Relaxed surfaces of PbO (P4/nmm)

Miller indices refer to the conventional cell with roughly a = 4.0 Å, c = 4.9 Å. A slab's termination, or an adsorbate's site, needn't be the most stable one. Unless it was free, the lattice is the bulk crystal's, which may come from another functional.

A (001) slab (10 O and 10 Pb atoms), relaxed in r2SCAN+rVV10 with the first 6 atoms held:
20
Lattice="3.9508 0 0 0 3.9508 0 0 0 36.3631" pbc="T T F"
Pb 0 1.975 14.459
Pb 1.975 0 17.006
O 0 0 18.182
O 1.975 1.975 18.182
Pb 0 1.975 19.357
Pb 1.975 0 21.904
Pb 1.975 0 6.971
O 0 0 8.172
O 1.975 1.975 8.172
Pb 0 1.975 9.37
Pb 1.975 0 12.068
O 0 0 13.263
O 1.975 1.975 13.263
O 0 0 23.1
O 1.975 1.975 23.1
Pb 0 1.975 24.295
Pb 1.975 0 26.993
O 0 0 28.191
O 1.975 1.975 28.191
Pb 0 1.975 29.392
